Relaxed point defects in CoAs3 (Im-3)

Each is one defect in a periodic cell, named by the atoms that it adds and removes. Nearby atoms may have rearranged, and its site needn't be the most stable one. Unless it was free, the lattice is the bulk crystal's, which may come from another functional.

One interstitial Ca atom (As96CaCo32, charge +2), relaxed in r2SCAN:
129
Lattice="8.2001 8.2001 -8.2001 8.2001 8.2001 8.2001 8.2001 -8.2001 -8.2001" pbc="T T T"
As 16.4 1.238 -13.596
As 13.535 -1.3 -12.301
As 13.535 1.299 -12.299
As 15.1 4.1 -11.063
As 17.699 4.1 -11.064
As 16.4 1.243 -11.006
Co 14.354 2.05 -10.251
Co 18.447 2.05 -10.251
Co 10.243 -2.041 -10.243
Co 10.243 2.044 -10.243
Co 14.351 6.149 -10.247
Co 18.449 6.149 -10.248
As 12.302 -2.858 -9.499
As 11.062 0.001 -9.457
As 12.302 2.859 -9.498
As 12.3 5.34 -9.501
As 20.5 5.34 -9.501
As 13.647 0.001 -9.44
As 9.438 -5.449 -8.2
As 9.454 -2.861 -8.2
As 15.165 2.803 -8.2
As 17.635 2.803 -8.2
As 9.454 2.861 -8.201
As 9.438 5.449 -8.2
As 15.162 5.393 -8.2
As 17.638 5.393 -8.2
As 13.647 -0.001 -6.96
As 11.007 8.199 -6.961
As 13.596 8.199 -6.963
As 19.204 8.199 -6.963
As 21.793 8.199 -6.961
As 12.302 -2.859 -6.902
As 11.061 -0.001 -6.944
As 12.302 2.858 -6.901
As 12.3 5.339 -6.9
As 20.5 5.339 -6.9
Co 6.155 -2.045 -6.156
Co 10.243 -2.044 -6.157
Co 6.158 2.041 -6.157
Co 10.243 2.042 -6.157
Co 14.35 6.147 -6.154
Co 18.45 6.147 -6.154
Co 10.252 6.153 -6.151
Co 22.548 6.153 -6.151
Co 10.252 10.245 -6.15
Co 22.549 10.245 -6.151
Co 14.354 2.048 -6.148
Co 18.447 2.048 -6.148
As 16.4 6.956 -5.451
As 16.4 1.241 -5.393
As 8.2 6.959 -5.398
As 16.4 9.441 -5.449
As 6.903 -4.103 -5.339
As 9.498 -4.103 -5.339
As 8.2 -1.261 -5.341
As 8.2 1.258 -5.338
As 6.903 4.102 -5.339
As 9.498 4.102 -5.339
As 15.101 4.1 -5.337
As 17.7 4.099 -5.337
As 5.337 -1.297 -4.098
As 11.063 -1.297 -4.099
As 13.535 -1.299 -4.102
As 5.338 1.298 -4.096
As 11.062 1.298 -4.097
As 13.535 1.3 -4.099
As 11.065 6.9 -4.101
As 13.537 6.902 -4.104
As 19.263 6.902 -4.104
As 11.065 9.499 -4.098
As 13.537 9.497 -4.102
As 19.263 9.497 -4.102
As 6.9 4.1 -2.863
As 9.499 4.1 -2.864
As 15.102 4.098 -2.861
As 17.697 4.098 -2.861
As 16.4 6.941 -2.863
As 16.4 9.461 -2.861
As 15.102 12.303 -2.861
As 17.697 12.303 -2.862
As 8.2 -1.241 -2.752
As 16.4 1.241 -2.803
As 8.2 6.959 -2.807
As 8.2 1.244 -2.75
Co 6.153 6.152 -2.052
Co 10.246 6.152 -2.052
Co 2.051 -2.046 -2.05
Co 14.348 -2.046 -2.05
Co 2.051 2.047 -2.049
Co 14.348 2.047 -2.049
Co 6.15 2.053 -2.046
Co 10.25 2.053 -2.046
Co 14.357 6.158 -2.043
Co 14.357 10.244 -2.043
As 4.1 2.861 -1.3
As 12.3 2.861 -1.3
As 12.298 5.342 -1.299
As 13.538 8.201 -1.257
As 12.298 11.059 -1.298
As 2.807 0.001 -1.239
As 5.396 0.001 -1.237
As 11.004 0.001 -1.237
As 13.593 0.001 -1.239
As 10.953 8.2 -1.24
As 6.962 2.807 0
As 9.438 2.807 0
As 15.162 2.751 0
As 15.145 5.339 0.001
As 6.965 5.397 0
As 9.435 5.397 0
Ca 16.396 8.198 -0.003
As 15.146 11.061 0
As 15.162 13.649 0
As 10.952 8.199 1.24
As 4.1 2.86 1.301
As 12.3 2.86 1.301
As 12.297 5.341 1.297
As 13.538 8.199 1.257
As 12.298 11.058 1.299
Co 6.151 2.051 2.047
Co 10.25 2.051 2.047
Co 6.153 6.15 2.051
Co 10.246 6.151 2.051
As 8.2 6.957 2.806
As 6.901 4.1 2.863
As 9.5 4.1 2.863
As 11.065 6.901 4.098
As 11.065 9.5 4.101
As 8.2 6.962 5.396
